Relaxed structures: Pm-3m NdCd(110) on P31c Si3N4(10-10)

2 cells of NdCd(110) on 1 of Si3N4(10-10), with [1-10] along [0001]; the film is strained by +3.8% and +1.3% in the plane and −2.1% along its normal. The learned potential PET-MAD placed the film on the substrate, for up to three pairs of terminations. DFT then relaxed up to 6 Å on each side of the interface, with the rest of the substrate held and the rest of the film rigid, and the same atoms of each slab alone.

The interface (10 Cd, 48 N, 10 Nd and 36 Si atoms), relaxed in r2SCAN+rVV10:
104
Lattice="5.6136 0 0 0 7.7442 0 0 0 46.08" pbc="T T F"
Si 5.57 0.753 6.929
N 1.598 1.053 7.07
N 2.188 3.832 7.205
N 4.275 1.631 7.401
N 0.08 6.882 7.42
Si 2.639 2.337 7.553
N 2.951 6.314 7.777
Si 1.681 7.311 8.031
Si 2.659 4.718 8.52
Si 4.455 6.425 8.54
Si 4.406 1.581 9.219
N 4.346 4.861 9.216
N 2.893 2.305 9.37
N 0.167 2.429 9.708
N 1.585 7.73 9.7
N 4.462 7.704 9.714
N 1.467 4.974 9.834
Si 5.582 4.106 10.145
Si 1.6 1.611 10.232
Si 1.617 6.413 10.784
Si 4.442 7.4 11.386
N 0.223 6.506 11.805
N 3.018 6.502 11.782
N 5.298 3.872 11.877
N 1.53 1.687 11.953
N 4.337 1.158 12.258
Si 5.612 2.301 12.528
Si 5.612 5.221 12.912
Si 2.806 1.349 13.078
Si 2.806 6.173 13.462
N 1.53 5.03 13.733
N 4.337 5.559 14.038
N 2.491 0 14.113
N 3.025 2.628 14.236
N 0.218 2.664 14.215
Si 1.64 3.558 14.649
Si 4.447 2.557 15.227
Si 2.806 0.222 15.799
Si 4.447 5.501 15.77
N 4.337 1.028 16.044
N 1.644 3.872 16.349
N 4.45 3.872 16.349
N 3.025 6.324 16.328
N 0.218 6.324 16.37
N 1.53 1.028 16.654
Si 5.612 0.222 16.898
Si 1.64 5.501 16.927
Si 1.64 2.557 17.47
Si 4.447 3.558 18.048
N 0.218 2.628 18.462
N 3.025 2.664 18.482
N 5.298 0 18.584
N 1.53 5.559 18.66
N 4.337 5.03 18.965
Si 5.612 6.173 19.235
Si 5.612 1.349 19.619
Si 2.806 5.221 19.785
Si 2.806 2.301 20.169
N 1.53 1.158 20.439
N 4.334 1.69 20.729
N 2.502 3.878 20.838
N 0.225 6.524 20.921
N 3.038 6.501 20.94
Si 1.648 7.42 21.353
Si 4.457 6.443 21.94
Si 4.464 1.666 22.451
Si 2.818 4.11 22.532
N 4.343 4.934 22.802
N 4.475 0.046 23.034
N 0.249 2.493 22.995
N 3.041 2.459 23.041
N 1.652 7.721 23.042
N 1.569 4.893 23.459
Si 1.628 1.62 23.56
Si 0.009 4.097 23.656
Si 1.616 6.441 24.254
Si 4.528 7.472 24.721
N 0.203 6.517 25.2
N 1.498 1.583 25.3
N 5.217 3.759 25.281
N 2.99 6.812 25.291
N 4.36 1.091 25.841
Si 0.053 2.297 26.006
Si 2.645 0.629 26.192
Nd 4.647 5.269 26.831
Cd 1.438 3.197 28.297
Cd 1.746 7.082 28.421
Nd 4.37 1.383 28.48
Cd 4.915 6.766 30.621
Nd 2.127 5.014 30.701
Cd 4.98 3.407 30.86
Nd 1.907 1.208 31.043
Nd 4.686 1.27 33.544
Cd 1.879 3.206 33.544
Nd 4.686 5.142 33.544
Cd 1.879 7.078 33.544
Nd 1.874 1.264 36.232
Nd 1.874 5.137 36.232
Cd 4.683 3.21 36.407
Cd 4.683 7.082 36.407
Cd 1.886 3.205 38.914
Cd 1.886 7.077 38.914
Nd 4.692 1.272 39.056
Nd 4.692 5.144 39.056

The strained slab of Pm-3m NdCd(110) alone (10 Cd and 10 Nd atoms), relaxed in r2SCAN+rVV10:
20
Lattice="5.6136 0 0 0 7.7442 0 0 0 25.6" pbc="T T F"
Cd 2.052 3.213 7.489
Cd 2.052 7.085 7.489
Nd 4.859 1.277 7.588
Nd 4.859 5.149 7.588
Nd 2.052 1.276 10.098
Cd 4.857 3.213 10.145
Nd 2.052 5.148 10.098
Cd 4.857 7.085 10.145
Nd 4.858 1.277 12.797
Cd 2.051 3.213 12.797
Nd 4.858 5.149 12.797
Cd 2.051 7.085 12.797
Nd 2.046 1.272 15.484
Nd 2.046 5.144 15.484
Cd 4.856 3.217 15.66
Cd 4.856 7.089 15.66
Cd 2.058 3.212 18.167
Cd 2.058 7.084 18.167
Nd 4.864 1.279 18.309
Nd 4.864 5.151 18.309

The interface (10 Cd, 48 N, 10 Nd and 36 Si atoms), relaxed in r2SCAN+rVV10:
104
Lattice="5.6136 0 0 0 7.7442 0 0 0 46.08" pbc="T T F"
N 0.843 6.242 6.585
N 1.518 1.291 6.768
N 2.784 3.973 7.166
Si 0.678 0.008 7.276
Si 1.839 5.329 7.468
Si 1.753 2.566 7.777
Si 4.159 3.574 8.435
N 0.137 2.799 8.672
N 5.445 0 8.818
N 3.015 2.407 8.974
N 1.544 5.553 9.141
N 4.273 5.07 9.339
Si 5.596 6.179 9.595
Si 5.58 1.431 9.863
Si 2.796 5.232 10.258
Si 2.785 2.238 10.624
N 1.443 1.181 10.837
N 4.348 1.651 11.124
N 2.494 3.848 11.228
N 0.181 6.541 11.283
N 2.994 6.516 11.377
Si 1.587 7.454 11.739
Si 4.447 6.429 12.324
Si 4.447 1.629 12.868
Si 2.806 4.094 12.896
N 4.337 4.9 13.141
N 1.644 0 13.446
N 4.45 0 13.446
N 3.025 2.452 13.425
N 0.218 2.452 13.467
N 1.53 4.9 13.751
Si 1.64 1.629 14.024
Si 5.612 4.094 13.995
Si 1.64 6.429 14.567
Si 4.447 7.431 15.145
N 0.218 6.5 15.559
N 3.025 6.536 15.58
N 5.298 3.872 15.681
N 1.53 1.687 15.757
N 4.337 1.158 16.062
Si 5.612 2.301 16.332
Si 5.612 5.221 16.716
Si 2.806 1.349 16.882
Si 2.806 6.173 17.266
N 1.53 5.03 17.537
N 4.337 5.559 17.842
N 2.491 0 17.917
N 3.025 2.628 18.04
N 0.218 2.664 18.019
Si 1.64 3.558 18.453
Si 4.447 2.557 19.031
Si 2.806 0.222 19.603
Si 4.447 5.501 19.574
N 4.337 1.028 19.847
N 3.025 6.324 20.131
N 1.644 3.872 20.152
N 4.45 3.872 20.152
N 0.218 6.324 20.173
N 1.53 1.028 20.458
Si 5.612 0.222 20.702
Si 1.64 5.501 20.731
Si 1.636 2.559 21.267
Si 4.44 3.562 21.85
N 0.214 2.634 22.252
N 3.011 2.669 22.286
N 5.33 7.743 22.407
N 1.53 5.552 22.459
N 4.344 5.043 22.747
Si 0.015 6.163 23.059
Si 5.608 1.371 23.416
Si 2.823 5.272 23.569
Si 2.784 2.339 23.977
N 1.484 1.222 24.326
N 4.325 1.738 24.507
N 2.541 3.925 24.614
N 3.017 6.624 24.635
N 0.211 6.48 24.772
Si 1.621 7.454 25.264
Si 4.351 6.559 25.715
Si 4.55 1.744 26.227
Si 2.737 4.124 26.334
N 4.119 5.171 26.749
N 4.72 0.105 26.821
N 3.156 2.511 26.868
Nd 1.258 1.598 27.814
Nd 0.614 5.653 27.76
Cd 3.897 3.488 28.843
Cd 3.641 7.309 28.753
Cd 0.755 3.531 30.72
Cd 0.648 7.347 30.865
Nd 3.491 1.525 31.253
Nd 3.49 5.41 31.27
Nd 0.728 1.534 33.779
Cd 3.535 3.47 33.779
Nd 0.728 5.406 33.779
Cd 3.535 7.342 33.779
Nd 3.53 1.528 36.466
Nd 3.53 5.401 36.466
Cd 0.726 3.474 36.642
Cd 0.726 7.346 36.642
Cd 3.542 3.469 39.148
Cd 3.542 7.341 39.148
Nd 0.734 1.536 39.291
Nd 0.734 5.408 39.291
